Relaxed surfaces of W2Mo3Si3 (Ibam)

Miller indices refer to the conventional cell with roughly a = 9.6 Å, b = 9.6 Å, c = 4.9 Å. A slab's termination, or an adsorbate's site, needn't be the most stable one. Unless it was free, the lattice is the bulk crystal's, which may come from another functional.

A (121) slab (24 Mo, 24 Si and 16 W atoms), relaxed in PBEsol:
64
Lattice="7.2208 0 0 2.4841 9.6731 0 0 0 27.665" pbc="T T F"
Si 7.26 1.724 7.442
Mo 2.22 0.409 7.742
Si 6.885 8.735 8
Si 4.287 4.003 8.07
Mo 9.401 8.662 8.178
W 4.994 1.587 8.604
Mo 2.05 2.915 8.685
W 2.986 6.141 8.893
W 6.75 3.566 9.252
W 4.781 8.161 9.399
Si 5.346 5.655 9.531
Mo 7.629 6.74 9.513
Mo 0.371 0.723 9.775
Si 2.978 1.099 10.119
Si 1.635 4.791 10.51
Mo 7.451 9.334 10.542
Mo 3.951 3.656 10.698
Si 2.466 8.056 10.654
Si 5.89 2.153 11.157
Mo 1.216 2.409 11.412
Si 6.086 7.258 11.409
W 6.623 4.797 11.797
Mo 3.766 6.234 11.76
W 4.594 9.295 11.999
W 8.421 6.885 12.476
Mo 6.783 0.277 12.649
W 3.884 1.747 12.625
Mo 2.055 4.088 13.001
Si 6.923 8.915 13.023
Si 4.614 4.377 13.282
Mo 6.599 2.906 13.743
Si 3.312 8.096 13.804
Si 1.632 1.706 13.861
Mo 5.566 6.896 13.922
Si 7.551 5.425 14.383
Si 5.242 0.887 14.642
Mo 2.889 5.714 14.664
W 8.281 8.055 15.04
Mo 5.382 9.526 15.016
W 3.744 2.918 15.189
W 0.35 0.507 15.666
Mo 1.178 3.568 15.905
W 5.542 5.005 15.868
Si 6.079 2.545 16.256
Mo 3.728 7.393 16.253
Si 6.275 7.649 16.508
Si 2.478 1.746 17.011
Mo 8.214 6.146 16.967
Mo 4.714 0.468 17.123
Si 3.309 5.012 17.155
Si 9.187 8.703 17.546
Mo 4.573 9.079 17.89
Si 6.819 4.147 18.134
Mo 4.536 3.062 18.152
W 7.384 1.642 18.266
W 5.415 6.236 18.413
W 1.958 3.662 18.772
Mo 2.895 6.887 18.98
W 7.171 8.216 19.061
Mo 2.764 1.14 19.487
Si 7.878 5.8 19.595
Si 5.28 1.067 19.665
Mo 2.724 9.394 19.923
Si 4.905 8.079 20.223

A (110) slab (24 Mo, 24 Si and 16 W atoms), relaxed in PBEsol:
64
Lattice="7.2208 0 0 -3.2961 9.1835 0 0 0 28.3325" pbc="T T F"
Si 2.829 2.3 7.42
Si 1.995 4.569 7.419
Si -1.641 4.588 8.33
Si 3.85 9.161 8.348
Mo 5.134 1.89 8.498
W 0.458 2.742 8.489
Mo 3.444 6.382 8.503
W -1.347 7.296 8.612
W 2.242 0.751 9.348
W 0.582 5.428 9.368
Mo 1.611 8.357 9.416
Mo 3.353 3.79 9.456
Si 4.255 1.468 10.748
Mo -0.386 1.135 10.762
Si 1.326 3.079 10.783
Mo 5.968 3.451 10.761
Mo 5.151 5.717 10.784
Si 2.58 6.158 10.78
Si -0.32 7.641 10.822
Mo -2.875 8.055 10.78
Mo 2.273 0.811 12.094
W 3.331 3.787 12.138
Mo 0.612 5.403 12.107
W 1.697 8.383 12.097
Si 0.023 0.016 13.045
W 5.122 1.841 13.123
Si -1.622 4.589 13.052
Mo 0.462 2.754 13.164
W 3.463 6.428 13.163
Mo -1.199 7.348 13.179
Si 3.621 0.003 14.161
Si 2.796 2.295 14.161
Si 1.965 4.597 14.171
Si 1.14 6.889 14.171
W 1.297 0.464 15.17
Mo 4.299 4.138 15.169
W -0.362 5.051 15.209
Mo 2.664 8.728 15.154
Si 6.383 2.303 15.28
Si 4.737 6.876 15.288
Mo 4.148 1.489 16.225
W 1.43 3.105 16.195
Mo 2.488 6.081 16.239
W -0.232 7.693 16.236
Mo -0.39 1.175 17.549
Si 3.435 3.813 17.549
Si 1.784 8.435 17.511
Si 2.181 0.734 17.552
Mo -1.207 3.441 17.572
Si 0.506 5.424 17.585
Mo 5.147 5.757 17.571
Mo 4.34 8.02 17.553
Mo 1.408 3.101 18.876
Mo -0.147 7.718 18.916
W 4.179 1.464 18.964
W 2.519 6.141 18.984
W 2.811 8.78 19.721
Mo 1.317 0.51 19.83
W 4.303 4.15 19.844
Mo -0.374 5.002 19.835
Si -0.819 2.304 20.003
Si -2.385 6.914 19.985
Si 2.765 2.323 20.914
Si 1.931 4.592 20.912

A (321) slab (30 Mo, 30 Si and 20 W atoms), relaxed in PBEsol:
80
Lattice="7.2208 0 0 3.1127 13.3441 0 0 0 25.6632" pbc="T T F"
Si 7.171 1.404 7.454
Si 2.859 3.527 7.473
Si 8.99 10.643 7.687
Mo 4.48 5.498 7.793
Mo 4.422 10.136 7.817
Mo 2.45 8.113 7.976
W 8.202 13.334 7.995
W 6.918 6.55 8.341
Si 6.039 12.069 8.32
W 5.129 2.76 8.362
Si 2.036 5.644 8.351
Mo 2.26 1.364 8.604
Si 4.841 7.88 8.599
W 6.941 9.367 8.611
Mo 3.524 12.293 8.618
Mo 7.688 3.629 8.694
Si 5.635 5.032 9.813
Mo 6.843 0.908 9.948
Si 8.387 7.617 9.962
Mo 2.62 9.767 9.993
W 3.281 3.98 10.095
Mo 8.035 11.961 10.055
Si 4.236 1.304 10.179
W 5.242 10.611 10.398
W 3.505 6.732 10.486
Si 1.328 2.622 10.875
Mo 7.904 5.321 10.915
Mo 5.988 7.543 10.929
W 5.351 13.328 10.885
Mo 5.998 2.897 11.11
Si 7.522 9.621 11.071
Si 3.121 12.119 11.212
Si 3.966 9.07 11.986
Mo 5.135 0.34 12.342
Mo 5.153 4.909 12.28
Si 6.72 11.609 12.259
Mo 3.315 2.557 12.43
W 8.93 7.906 12.41
Si 2.614 5.266 12.494
W 0.455 1.153 12.803
W 9.043 10.701 12.86
Si 6.883 6.589 13.169
Mo 6.182 9.298 13.233
W 7.788 3.949 13.253
Mo 4.362 11.515 13.322
Si 2.778 0.246 13.405
Mo 4.345 6.946 13.383
Si 5.532 2.784 13.677
Si 9.489 13.08 14.452
Si 1.975 2.234 14.592
Mo 3.499 8.957 14.553
Mo 3.51 4.312 14.734
Mo 1.593 6.533 14.748
Si 8.17 9.233 14.789
W 7.259 11.871 14.778
W 5.993 5.123 15.177
W 4.255 1.243 15.265
Si 5.262 10.55 15.485
W 6.217 7.874 15.569
Mo 4.575 13.238 15.608
Mo 6.878 2.088 15.67
Si 1.11 4.238 15.702
Mo 2.654 10.947 15.715
Si 3.862 6.823 15.85
Mo 9.03 8.226 16.969
Mo 9.086 12.906 17.045
W 2.557 2.488 17.052
Si 4.656 3.975 17.064
Mo 7.237 10.49 17.059
W 2.58 5.305 17.322
Si 7.461 6.211 17.313
W 4.369 9.095 17.301
Si 6.571 13.13 17.343
Mo 7.047 3.742 17.688
W 4.408 11.865 17.668
Mo 5.075 1.719 17.847
Mo 5.017 6.357 17.87
Si 0.508 1.212 17.976
Si 6.639 8.327 18.19
Si 9.547 10.451 18.209

A (211) slab (24 Mo, 24 Si and 16 W atoms), relaxed in PBEsol:
64
Lattice="7.2208 0 0 -2.46 9.6793 0 0 0 27.6412" pbc="T T F"
Si -0.022 1.74 7.446
W 5.045 0.381 7.769
Si 0.378 8.737 7.955
Si 2.961 3.98 8.058
Mo -2.155 8.68 8.169
Mo 2.251 1.571 8.608
W 5.174 2.891 8.706
Mo 4.306 6.084 8.881
Mo 0.467 3.626 9.216
Mo 2.444 8.155 9.415
Si 1.926 5.666 9.502
W -0.377 6.779 9.488
Mo 6.857 0.716 9.77
Si 4.243 1.076 10.148
Si 5.631 4.809 10.528
W -0.22 9.326 10.526
Si 4.747 8.038 10.629
W 3.305 3.682 10.686
Si 1.336 2.191 11.104
Mo 6.005 2.407 11.403
Si 1.15 7.257 11.41
Mo 0.639 4.796 11.789
W 3.457 6.211 11.768
Mo 2.654 9.281 12.014
Mo -1.195 6.904 12.449
W 0.447 0.301 12.612
Mo 3.302 1.742 12.608
Mo 5.159 4.087 12.988
Si 0.315 8.919 13.012
Si 2.603 4.354 13.306
W 0.585 2.898 13.73
Si 5.54 1.695 13.842
Si 3.958 8.113 13.799
W 1.692 6.91 13.911
Si -0.326 5.455 14.335
Si 1.961 0.89 14.629
Mo 4.338 5.721 14.653
Mo -1.025 8.067 15.033
W 1.829 9.507 15.029
Mo 3.472 2.904 15.192
Mo 6.843 0.527 15.627
W 6.04 3.597 15.873
Mo 1.638 5.012 15.852
Si 1.126 2.551 16.231
Mo 3.493 7.401 16.238
Si 0.941 7.618 16.537
Si 4.751 1.77 17.012
W -1.028 6.127 16.955
W 2.497 0.483 17.115
Si 3.867 4.999 17.113
Si -1.966 8.733 17.493
Mo 2.641 9.093 17.871
Si 0.351 4.142 18.139
Mo -0.167 1.654 18.226
W 2.654 3.03 18.153
Mo 1.809 6.182 18.425
Mo 5.191 3.724 18.76
W 4.323 6.917 18.935
Mo 0.026 8.238 19.033
Mo 4.432 1.129 19.472
Si -0.685 5.829 19.583
Si 1.899 1.072 19.686
W 4.452 9.428 19.872
Si 2.299 8.068 20.196

A (231) slab (30 Mo, 30 Si and 20 W atoms), relaxed in PBEsol:
80
Lattice="7.2208 0 0 -3.0886 13.3366 0 0 0 25.6806" pbc="T T F"
Si 0.062 1.381 7.442
Si 4.333 3.562 7.487
Si -1.768 10.614 7.637
Mo 2.861 10.132 7.792
W 2.917 5.676 7.851
W 4.703 8.076 7.974
Mo -0.939 13.305 7.974
Mo 2.058 2.785 8.349
Mo 0.383 6.511 8.334
Si 5.303 5.618 8.373
Si 1.221 12.065 8.382
W 4.989 1.375 8.598
Mo 0.261 9.423 8.625
Mo 3.732 12.283 8.618
Si 2.335 7.974 8.712
W -0.487 3.544 8.761
Si 1.639 4.988 9.774
Mo 0.383 0.906 9.946
Si -1.128 7.616 9.928
W 4.618 9.773 9.981
Si 2.982 1.33 10.137
Mo 3.995 3.958 10.121
W -0.818 11.968 10.068
Mo 1.995 10.591 10.426
Mo 3.731 6.752 10.485
Si 5.89 2.582 10.942
W -0.632 5.325 10.904
Mo 1.868 13.327 10.88
W 1.241 7.531 10.986
Mo 1.211 2.895 11.126
Si -0.291 9.618 11.078
Si 4.082 12.126 11.223
Si 3.307 9.053 11.992
W 2.089 0.353 12.324
Mo 2.061 4.917 12.275
Si 0.512 11.605 12.267
W 3.863 2.557 12.444
Mo -1.657 7.887 12.415
Si 4.606 5.281 12.453
Mo 6.766 1.128 12.833
Mo -1.822 10.724 12.848
Si 0.338 6.572 13.228
W 1.082 9.296 13.236
Mo -0.62 3.966 13.266
Si 4.432 0.248 13.414
Mo 2.883 6.935 13.405
W 2.855 11.5 13.356
Si 1.637 2.8 13.689
Si -2.226 13.063 14.458
Si 5.235 2.234 14.602
Mo 3.733 8.957 14.554
W 3.703 4.322 14.694
Si -0.946 9.27 14.739
W 5.576 6.527 14.777
Mo -0.013 11.862 14.8
Mo 1.213 5.101 15.195
Mo 2.949 1.261 15.255
Si 1.962 10.523 15.543
Mo 0.949 7.894 15.56
W 2.673 13.221 15.613
W 0.327 2.08 15.7
Mo 4.561 10.946 15.735
Si 6.072 4.237 15.753
Si 3.306 6.865 15.907
W -1.79 8.309 16.92
Si 2.609 3.878 16.969
Mo 4.683 2.43 17.056
W -0.045 10.478 17.083
Mo -1.877 12.906 17.063
Mo 4.561 5.341 17.347
Si -0.359 6.235 17.307
Mo 2.886 9.068 17.332
Si 0.634 13.124 17.299
W 0.241 3.776 17.706
Mo 2.794 11.884 17.706
W 2.027 6.176 17.83
Mo 2.083 1.721 17.889
Si 6.712 1.239 18.043
Si 0.611 8.29 18.194
Si -2.339 10.472 18.239

A (011) slab (18 Mo, 18 Si and 12 W atoms), relaxed in PBEsol:
48
Lattice="7.2208 0 0 -0.8361 7.1722 0 0 0 27.138" pbc="T T F"
W 2.962 0.846 7.732
Si 3.572 3.299 7.908
Si -0.101 4.384 7.916
Mo -0.271 6.905 8.03
Mo 5.835 2.139 8.23
Si 4.327 6.877 8.224
Mo 2.216 5.432 8.454
W 1.264 2.46 8.899
W 5.054 4.786 9.485
Si 2.09 0.226 10.029
Mo 6.774 0.342 10.215
Mo 4.083 1.718 10.21
Si 2.8 3.921 10.315
Mo 0.412 5.04 10.466
Si 6.351 2.883 10.65
W 3.318 6.379 11.084
W 1.386 2.282 11.732
Si 5.584 5.752 12.086
Mo 4.317 3.609 12.367
Mo 5.988 1.097 12.464
Si 1.958 4.693 12.481
Mo 0.582 6.902 12.616
Si 3.435 1.238 12.833
W -0.384 3.879 13.248
W 3.473 6.228 13.89
Si 0.49 1.696 14.305
Mo 2.507 3.204 14.522
Mo 5.158 1.837 14.673
Si 1.131 5.413 14.657
Mo 5.992 6.498 14.771
Si 4.725 4.354 15.052
W 2.539 0.652 15.406
W -0.23 3.727 16.053
Si 4.794 0.051 16.488
Mo 2.677 5.066 16.672
Si 0.289 6.185 16.823
Mo 7.062 1.216 16.928
Mo 4.371 2.592 16.923
Si 1.835 2.708 17.109
W 5.256 5.321 17.653
W 2.661 0.474 18.239
Mo 0.873 4.675 18.684
Mo 5.311 0.795 18.908
Si 5.982 3.229 18.914
Mo 3.36 3.202 19.108
Si 3.189 5.722 19.222
Si -0.483 6.808 19.23
W 0.963 2.088 19.406

A (141) slab (30 Mo, 30 Si and 20 W atoms), relaxed in PBEsol:
80
Lattice="9.987 0 0 -1.0416 10.7201 0 0 0 24.4951" pbc="T T F"
Si 3.203 5.046 7.433
Mo 7.61 6.715 7.65
Si 0.232 7.422 7.698
Mo 2.616 10.111 7.662
Si 1.426 0.475 7.948
Si 7.861 0.437 7.965
W 5.563 4.009 8.094
Si 5.111 6.456 8.102
W 5.29 8.993 8.129
Mo -0.166 2.393 8.226
W 3.108 2.547 8.16
Si 8.236 4.406 8.259
W 2.844 7.537 8.281
Mo 8.408 9.22 8.281
Mo 5.364 0.986 8.508
Mo 0.901 5.102 8.748
Mo 7.234 2.342 9.533
Mo 0.871 9.169 9.51
Si 6.778 7.718 9.66
W 9.111 6.575 9.923
Si 3.599 9.71 9.885
Mo 3.48 5.069 10.049
W 9.86 0.807 10.087
Si 1.563 3.059 10.089
Mo 2.953 0.996 10.203
Si 4.814 2.957 10.174
W 6.597 5.223 10.209
W 6.324 10.174 10.345
Si 1.835 6.999 10.476
Mo 9.053 3.647 10.647
Si 8.58 9.006 10.729
Mo 4.523 7.548 10.755
Mo 5.469 0.96 11.544
Mo 0.901 4.93 11.698
Si 0.385 10.298 11.748
Si 8.172 1.591 11.884
W 2.659 9.119 12.097
W 3.405 3.399 12.192
Si 5.116 5.578 12.237
Mo 7.01 7.644 12.19
Mo 6.569 3.526 12.305
Si 8.463 5.593 12.258
W 0.187 7.771 12.303
W 0.933 2.051 12.398
Si 5.407 9.579 12.611
Si 3.207 0.872 12.748
Mo 2.691 6.24 12.797
Mo 8.11 10.21 12.951
Mo 9.056 3.622 13.74
Si 5 2.164 13.766
Mo 4.526 7.523 13.848
Si 1.757 4.171 14.019
W 7.255 0.996 14.15
W 6.983 5.947 14.286
Si 8.765 8.214 14.321
Mo 0.639 10.175 14.292
Mo 0.112 6.102 14.446
Si 2.029 8.112 14.406
W 3.719 10.363 14.409
Si -0.007 1.46 14.61
W 4.468 4.595 14.572
Si 6.801 3.452 14.835
Mo 2.721 2.001 14.985
Mo 6.345 8.828 14.962
Mo 2.691 6.068 15.747
Mo 8.215 10.184 15.987
Mo 5.171 1.951 16.214
W 0.749 3.633 16.214
Si 5.343 6.764 16.236
W 0.485 8.624 16.335
Mo 3.758 8.777 16.269
W 8.289 2.177 16.366
Si 8.468 4.714 16.393
W 8.016 7.161 16.401
Si 6.759 0.013 16.53
Si 2.166 10.695 16.547
Mo 0.977 1.06 16.833
Si 3.36 3.748 16.797
Mo 5.969 4.455 16.846
Si 0.389 6.124 17.062

A (101) slab (18 Mo, 18 Si and 12 W atoms), relaxed in PBEsol:
48
Lattice="7.2208 0 0 0.812 7.175 0 0 0 27.113" pbc="T T F"
Mo 4.645 0.614 7.72
Si 2.326 4.278 7.886
Si 6.059 5.335 7.901
Mo 2.22 1.737 8.013
Si 6.79 1.817 8.243
W 1.094 6.557 8.227
W 4.631 3.222 8.434
Mo 3.735 6.168 8.87
Mo 7.524 3.889 9.514
Si 3.737 1.208 10.016
Mo 1.206 1.138 10.201
W 6.573 6.907 10.189
Si 5.268 4.721 10.306
W 2.898 3.588 10.445
Si 1.636 5.762 10.657
Mo 5.771 2.253 11.069
Mo 3.875 6.364 11.718
Si 0.803 2.895 12.067
W 6.775 5.058 12.362
Mo 0.416 0.371 12.45
Si 4.43 3.952 12.471
W 3.042 1.754 12.598
Si 5.081 0.261 12.832
Mo 2.076 4.742 13.235
Mo 5.957 2.433 13.878
Si 2.952 6.914 14.281
W 4.99 5.421 14.515
Si 3.603 3.223 14.642
Mo 7.617 6.804 14.662
W 1.258 2.117 14.751
Si 7.23 4.28 15.046
Mo 4.157 0.811 15.394
Mo 2.262 4.921 16.044
Si 6.396 1.413 16.456
W 5.135 3.587 16.668
Si 2.765 2.454 16.807
W 1.46 0.268 16.924
Mo 6.827 6.036 16.912
Si 4.295 5.967 17.097
Mo 0.509 3.286 17.599
Mo 4.298 1.007 18.243
W 3.402 3.953 18.679
W 6.938 0.618 18.886
Si 1.243 5.358 18.87
Mo 5.812 5.437 19.1
Si 1.974 1.84 19.212
Si 5.706 2.897 19.227
Mo 3.388 6.56 19.393

A (411) slab (30 Mo, 30 Si and 20 W atoms), relaxed in PBEsol:
80
Lattice="9.987 0 0 1.059 10.7346 0 0 0 24.5035" pbc="T T F"
Si 5.014 2.028 7.44
W 0.619 3.715 7.664
Si 8.015 4.36 7.705
Mo 5.606 7.172 7.704
Si 7.894 8.178 7.9
Si 1.375 8.165 7.989
Mo 2.67 1.028 8.08
Mo 2.866 5.971 8.122
Si 3.132 3.461 8.173
Mo 6.265 10.285 8.187
Si 9.957 1.414 8.29
Mo 5.405 4.518 8.307
W 9.819 6.176 8.283
W 9.414 10.154 8.281
Mo 3.884 8.709 8.526
W 7.279 2.046 8.752
W 7.368 6.17 9.48
Mo 2.013 10.067 9.536
Si 1.436 4.701 9.69
Mo 9.089 3.551 9.931
Si 4.579 6.68 9.866
W 4.744 2.085 10.052
Mo 9.373 8.51 10.095
Si 4.464 10.689 10.126
Si 6.633 0.03 10.175
Mo 1.632 2.211 10.225
W 6.302 8.678 10.197
Mo 1.895 7.161 10.357
Si 6.419 4.004 10.498
Mo 9.144 0.626 10.674
Si 9.626 5.99 10.737
W 3.696 4.521 10.766
W 3.793 8.7 11.528
Mo 7.312 1.916 11.719
Si 7.832 7.286 11.752
Si 1.068 9.277 11.881
Mo 5.557 6.129 12.062
Mo 4.773 0.367 12.171
Si 9.741 2.6 12.246
W 1.223 4.653 12.211
W 1.614 0.486 12.293
Si 3.084 2.54 12.258
Mo 8.051 4.773 12.332
Mo 8.327 9.745 12.441
Si 2.829 6.597 12.623
Mo 5.513 3.224 12.784
Si 6.051 8.588 12.752
W 10.09 7.174 12.975
W 9.129 0.618 13.737
Mo 3.68 4.513 13.83
Si 4.258 9.884 13.766
Si 6.406 1.135 14.006
Mo 2.001 8.713 14.147
Mo 1.205 2.928 14.278
Si 6.192 5.11 14.329
W 7.582 7.197 14.307
Si 9.419 5.185 14.377
Mo 4.511 7.365 14.408
W 8.081 3.054 14.452
Mo 3.736 1.588 14.573
Si 9.305 9.194 14.637
Si 1.402 0.439 14.813
Mo 1.883 5.807 14.968
W 6.516 9.705 15.024
W 5.546 3.094 15.752
Mo 9.999 7.165 15.978
Mo 7.419 0.621 16.197
Si 2.867 3.726 16.213
W 4.47 5.72 16.222
W 4.065 9.698 16.221
Si 9.693 1.678 16.33
Mo 7.619 5.589 16.317
Mo 10.155 4.111 16.423
Mo 1.03 9.903 16.382
Si 2.521 7.709 16.515
Si 5.99 7.696 16.603
Si 4.809 0.78 16.798
W 2.219 1.424 16.84
Mo 8.278 8.702 16.8
Si 7.811 3.111 17.063

A (010) slab (18 Mo, 18 Si and 12 W atoms), relaxed in PBEsol:
48
Lattice="4.8785 0 0 0 9.6023 0 0 0 29.6756" pbc="T T F"
Mo 2.439 0.723 7.73
Mo 0 8.879 7.73
Si 0 1.752 8.298
Si 2.439 7.85 8.298
W 2.439 2.578 9.389
W 0 7.024 9.389
Si 1.22 4.801 9.785
Si 3.659 4.801 9.785
Mo 1.22 0 10.059
Mo 3.659 0 10.059
W 0 2.66 10.73
W 2.439 6.943 10.73
Si 2.439 1.603 11.691
Si 0 7.999 11.691
Mo 2.439 4.096 12.123
Mo 0 5.506 12.123
Mo 0 0.773 12.688
Mo 2.439 8.83 12.688
Si 0 3.222 13.211
Si 2.439 6.381 13.211
W 2.439 2.172 14.113
W 0 7.43 14.113
Si 1.22 0 14.838
Si 3.659 0 14.838
Mo 1.22 4.801 14.838
Mo 3.659 4.801 14.838
W 0 2.172 15.562
W 2.439 7.43 15.562
Si 2.439 3.222 16.464
Si 0 6.381 16.464
Mo 2.439 0.773 16.988
Mo 0 8.83 16.988
Mo 0 4.096 17.553
Mo 2.439 5.506 17.553
Si 0 1.603 17.984
Si 2.439 7.999 17.984
W 2.439 2.66 18.945
W 0 6.943 18.945
Mo 1.22 0 19.616
Mo 3.659 0 19.616
Si 1.22 4.801 19.891
Si 3.659 4.801 19.891
W 0 2.578 20.287
W 2.439 7.024 20.287
Si 2.439 1.752 21.377
Si 0 7.85 21.377
Mo 0 0.723 21.946
Mo 2.439 8.879 21.946

A (210) slab (30 Mo, 30 Si and 20 W atoms), relaxed in PBEsol:
80
Lattice="4.8785 0 0 0 21.5039 0 0 0 24.7383" pbc="T T F"
Si 2.439 15.135 7.468
W 0 6.894 7.762
Mo 0 10.303 7.761
Si 2.439 5.686 7.863
Si 2.439 20.046 7.94
Si 1.216 2.157 7.965
Si 3.663 2.157 7.965
Mo 0 21.443 7.97
Mo 1.23 12.978 8.202
Mo 3.649 12.978 8.202
W 2.439 17.524 8.158
W 2.439 8.214 8.303
Si 2.439 10.722 8.437
Mo 0 4.432 8.474
Mo 0 15.623 8.642
W 0 18.832 8.644
Si 0 8.589 9.505
W 2.439 0.465 9.615
Mo 2.439 3.753 9.633
Mo 2.439 14.98 10.021
W 0 11.027 10.073
Mo 1.232 6.413 10.217
Mo 3.647 6.413 10.217
W 0 1.846 10.301
Si 0 13.628 10.287
Si 1.218 17.216 10.256
Si 3.661 17.216 10.256
Si 0 20.768 10.268
Mo 2.439 19.491 10.529
Mo 2.439 9.204 10.691
W 2.439 12.306 10.714
Si 0 4.268 10.955
Si 2.439 2.153 11.61
W 0 15.592 11.825
Mo 0 18.79 11.843
Mo 0 8.5 12.016
W 2.439 4.608 12.251
Mo 1.229 0 12.369
Mo 3.65 0 12.369
Si 2.439 7.226 12.351
Si 1.222 10.752 12.369
Si 3.657 10.752 12.369
Si 2.439 14.278 12.387
W 2.439 16.896 12.487
Mo 0 13.004 12.723
Mo 0 2.714 12.896
W 0 5.912 12.913
Si 2.439 19.351 13.129
Si 0 17.236 13.783
W 2.439 9.198 14.024
Mo 2.439 12.299 14.048
Mo 2.439 2.013 14.209
W 0 19.657 14.437
Si 0 0.736 14.47
Si 1.218 4.288 14.482
Si 3.661 4.288 14.482
Si 0 7.875 14.451
Mo 1.232 15.091 14.522
Mo 3.647 15.091 14.522
Mo 2.439 6.524 14.718
W 0 10.477 14.665
Mo 2.439 17.751 15.105
W 2.439 21.039 15.124
Si 0 12.915 15.233
W 0 2.672 16.094
Mo 0 5.881 16.096
Si 2.439 10.782 16.302
Mo 0 17.072 16.264
W 2.439 13.29 16.435
Mo 1.23 8.526 16.536
Mo 3.649 8.526 16.536
W 2.439 3.98 16.58
Mo 0 0.061 16.769
Si 2.439 1.458 16.799
Si 1.216 19.347 16.773
Si 3.663 19.347 16.773
Si 2.439 15.818 16.876
Mo 0 11.201 16.977
W 0 14.61 16.976
Si 2.439 6.368 17.27

A (110) slab (12 Mo, 12 Si and 8 W atoms), relaxed in PBEsol with the first 12 atoms held:
32
Lattice="4.8785 0 0 2.4393 6.7963 0 0 0 27.3393" pbc="T T F"
Mo 4.879 2.407 12.118
W 2.439 4.414 12.129
Si 4.879 0.021 13.042
Mo 2.439 1.354 13.173
W 4.879 5.44 13.153
Si 3.659 3.405 14.166
Si 6.098 3.405 14.166
W 4.879 1.369 15.18
Mo 2.439 5.455 15.159
Si 4.879 6.788 15.29
W 2.439 2.395 16.203
Mo 4.879 4.402 16.214
Si 1.228 3.395 7.413
Si 3.651 3.395 7.413
Si 2.439 6.773 8.348
Mo 4.879 5.437 8.432
W 2.439 1.336 8.474
W 4.879 2.337 9.413
Mo 2.439 4.429 9.451
Mo 1.204 0.001 10.763
Mo 3.674 0.001 10.763
Si 2.439 2.277 10.796
Si 4.879 4.518 10.756
Mo 1.235 0.016 17.549
Mo 3.644 0.016 17.549
Si 4.879 2.3 17.546
Si 2.439 4.526 17.507
Mo 2.439 2.459 18.918
W 4.879 4.405 18.928
W 2.439 5.553 19.732
Mo 4.879 1.301 19.765
Si 2.439 0.018 19.992
